Relaxed structures from a DFT study of HBr adsorbed on bare GaAs(110)

They can include metastable forms and reference structures, such as a clean host or a free molecule. Learned potentials proposed many of the starting structures, and made any amorphous part.

A slab (As30BrGa30H), relaxed in r2SCAN+rVV10 with the first 24 atoms held:
62
Lattice="11.9803 0 0 0 11.2952 0 0 0 25" pbc="T T F"
As 1.997 1.584 5
As 5.99 1.583 5.001
As 9.984 1.584 5
As 1.997 7.231 5
As 5.99 7.231 5
As 9.984 7.231 5
Ga 0 0.397 5.671
Ga 3.993 0.396 5.671
Ga 7.987 0.396 5.671
Ga 0 6.044 5.671
Ga 3.993 6.044 5.671
Ga 7.987 6.044 5.671
Ga 1.996 2.787 7.159
Ga 5.99 2.787 7.159
Ga 9.984 2.787 7.159
As 0 4.211 7.239
As 3.993 4.21 7.239
As 7.987 4.21 7.239
Ga 1.997 8.434 7.158
Ga 5.99 8.434 7.159
Ga 9.984 8.434 7.158
As 0 9.858 7.238
As 3.994 9.858 7.238
As 7.987 9.858 7.238
As 1.988 1.423 9.223
As 5.983 1.433 9.232
As 9.99 1.415 9.223
Ga 0.003 5.644 9.236
Ga 3.975 5.649 9.225
Ga 8.003 5.659 9.218
As 1.991 7.09 9.242
As 5.987 7.065 9.209
As 9.992 7.09 9.237
Ga 0.004 11.273 9.246
Ga 3.984 11.288 9.247
Ga 7.982 11.293 9.242
As 0.008 4.192 11.211
As 3.973 4.17 11.19
As 7.99 4.172 11.17
Ga 5.949 8.538 11.169
Ga 1.986 2.72 11.327
Ga 5.98 2.743 11.337
Ga 9.998 2.76 11.29
Ga 2.027 8.46 11.309
Ga 9.982 8.454 11.303
As 0.008 9.867 11.271
As 3.974 9.937 11.27
As 7.986 9.883 11.267
Ga 0.032 0.429 12.845
Ga 7.96 0.449 12.84
Ga 3.766 5.926 12.793
Ga 8.19 5.922 12.771
Ga 0.004 6.009 12.783
As 5.983 6.94 13.096
Ga 4.012 0.173 13.215
As 2.019 1.602 13.487
As 5.981 1.629 13.485
As 9.989 1.604 13.462
As 10.02 7.245 13.494
As 1.94 7.26 13.512
H 5.971 7.888 14.265
Br 4.117 9.972 15.061

A slab (As30BrGa30H), relaxed in r2SCAN+rVV10 with the first 24 atoms held:
62
Lattice="11.9803 0 0 0 11.2952 0 0 0 25" pbc="T T F"
As 1.997 1.584 5
As 5.99 1.583 5.001
As 9.984 1.584 5
As 1.997 7.231 5
As 5.99 7.231 5
As 9.984 7.231 5
Ga 0 0.397 5.671
Ga 3.993 0.396 5.671
Ga 7.987 0.396 5.671
Ga 0 6.044 5.671
Ga 3.993 6.044 5.671
Ga 7.987 6.044 5.671
Ga 1.996 2.787 7.159
Ga 5.99 2.787 7.159
Ga 9.984 2.787 7.159
As 0 4.211 7.239
As 3.993 4.21 7.239
As 7.987 4.21 7.239
Ga 1.997 8.434 7.158
Ga 5.99 8.434 7.159
Ga 9.984 8.434 7.158
As 0 9.858 7.238
As 3.994 9.858 7.238
As 7.987 9.858 7.238
Ga 3.978 0.001 9.225
Ga 8.007 0.011 9.217
As 1.994 1.441 9.241
As 5.992 1.417 9.209
As 9.995 1.442 9.238
Ga 0.007 5.625 9.247
Ga 3.987 5.639 9.248
Ga 7.985 5.645 9.243
As 1.992 7.07 9.222
As 5.986 7.08 9.232
As 9.993 7.063 9.223
Ga 0.006 11.291 9.235
Ga 5.959 2.89 11.169
As 0.015 9.839 11.21
As 3.98 9.814 11.188
As 7.996 9.82 11.17
Ga 2.035 2.811 11.309
Ga 9.99 2.806 11.303
As 0.016 4.218 11.272
As 7.995 4.237 11.268
As 3.983 4.289 11.27
Ga 1.993 8.365 11.326
Ga 5.987 8.388 11.338
Ga 10.005 8.409 11.291
Ga 3.777 0.276 12.79
Ga 8.198 0.273 12.773
Ga 0.014 0.36 12.783
Ga 0.042 6.075 12.846
Ga 7.973 6.098 12.843
As 5.993 1.293 13.096
Ga 4.025 5.821 13.216
As 1.952 1.609 13.511
As 10.03 1.596 13.495
As 2.029 7.247 13.486
As 5.992 7.277 13.487
As 10.001 7.253 13.463
H 5.974 2.238 14.268
Br 4.13 4.325 15.062

A slab (As30BrGa30H), relaxed in r2SCAN+rVV10 with the first 24 atoms held:
62
Lattice="11.9803 0 0 0 11.2952 0 0 0 25" pbc="T T F"
As 1.997 1.584 5
As 5.99 1.583 5.001
As 9.984 1.584 5
As 1.997 7.231 5
As 5.99 7.231 5
As 9.984 7.231 5
Ga 0 0.397 5.671
Ga 3.993 0.396 5.671
Ga 7.987 0.396 5.671
Ga 0 6.044 5.671
Ga 3.993 6.044 5.671
Ga 7.987 6.044 5.671
Ga 1.996 2.787 7.159
Ga 5.99 2.787 7.159
Ga 9.984 2.787 7.159
As 0 4.211 7.239
As 3.993 4.21 7.239
As 7.987 4.21 7.239
Ga 1.997 8.434 7.158
Ga 5.99 8.434 7.159
Ga 9.984 8.434 7.158
As 0 9.858 7.238
As 3.994 9.858 7.238
As 7.987 9.858 7.238
As 1.996 1.431 9.234
As 5.989 1.431 9.229
As 9.981 1.429 9.231
Ga 0.002 5.646 9.232
Ga 3.991 5.644 9.233
Ga 7.992 5.649 9.229
As 1.997 7.081 9.232
As 5.991 7.077 9.229
As 9.987 7.083 9.231
Ga 0 11.291 9.234
Ga 3.992 11.292 9.234
Ga 7.984 11.291 9.233
As 0 4.202 11.22
As 3.993 4.202 11.222
As 7.986 4.218 11.221
As 0.002 9.858 11.231
As 3.994 9.863 11.222
As 7.984 9.86 11.233
Ga 1.997 2.778 11.311
Ga 5.997 2.787 11.299
Ga 9.981 2.789 11.298
Ga 2.001 8.435 11.305
Ga 5.983 8.438 11.294
Ga 9.982 8.44 11.302
Ga 0.005 0.398 12.798
Ga 7.99 0.407 12.796
Ga 3.978 6.035 12.784
Ga 7.986 6.048 12.791
Ga 11.966 6.035 12.781
Ga 4.015 0.328 12.882
As 6.002 1.605 13.449
As 2.006 1.575 13.463
As 9.989 1.59 13.46
As 1.981 7.217 13.458
As 5.975 7.224 13.451
As 9.98 7.235 13.463
Br 4.16 9.965 15.288
H 3.506 11.039 15.966
